Relaxed crystal structures

LiGe (P2/m), relaxed in r2SCAN:
{"group": "P2/m", "cell": {"a": 4.856, "b": 2.813, "c": 7.059, "beta": 104.52}, "sites": [["Ge", "1a", 0, 0, 0], ["Ge", "2m", 0.2035, 0, 0.658], ["Li", "1e", 0.5, 0.5, 0], ["Li", "2n", 0.2916, 0.5, 0.3275]]}

LiGe (P42/mmc), relaxed in r2SCAN:
{"group": "P4_2/mmc", "cell": {"a": 3.971, "c": 7.947}, "sites": [["Ge", "2e", 0, 0, 0.25], ["Ge", "2c", 0, 0.5, 0], ["Li", "2f", 0.5, 0.5, 0.25], ["Li", "2d", 0, 0.5, 0.5]]}

LiSi (I41/amd), relaxed in r2SCAN:
{"group": "I4_1/amd", "origin": 1, "cell": {"a": 3.912, "c": 21.878}, "sites": [["Si", "4a", 0, 0, 0], ["Si", "8e", 0, 0, 0.1746], ["Li", "4b", 0, 0, 0.5], ["Li", "8e", 0, 0, 0.3383]]}

LiGe (I41/amd), relaxed in r2SCAN:
{"group": "I4_1/amd", "origin": 1, "cell": {"a": 3.98, "c": 39.488}, "sites": [["Ge", "4a", 0, 0, 0], ["Ge", "8e", 0, 0, 0.1031], ["Ge", "8e", 0, 0, 0.2041], ["Li", "4b", 0, 0, 0.5], ["Li", "8e", 0, 0, 0.4008], ["Li", "8e", 0, 0, 0.3022]]}

LiGe (P42/mmc), relaxed in r2SCAN:
{"group": "P4_2/mmc", "cell": {"a": 4.002, "c": 15.573}, "sites": [["Ge", "2e", 0, 0, 0.25], ["Ge", "4i", 0, 0.5, 0.1287], ["Ge", "2a", 0, 0, 0], ["Li", "2f", 0.5, 0.5, 0.25], ["Li", "4i", 0, 0.5, 0.6195], ["Li", "2b", 0.5, 0.5, 0]]}
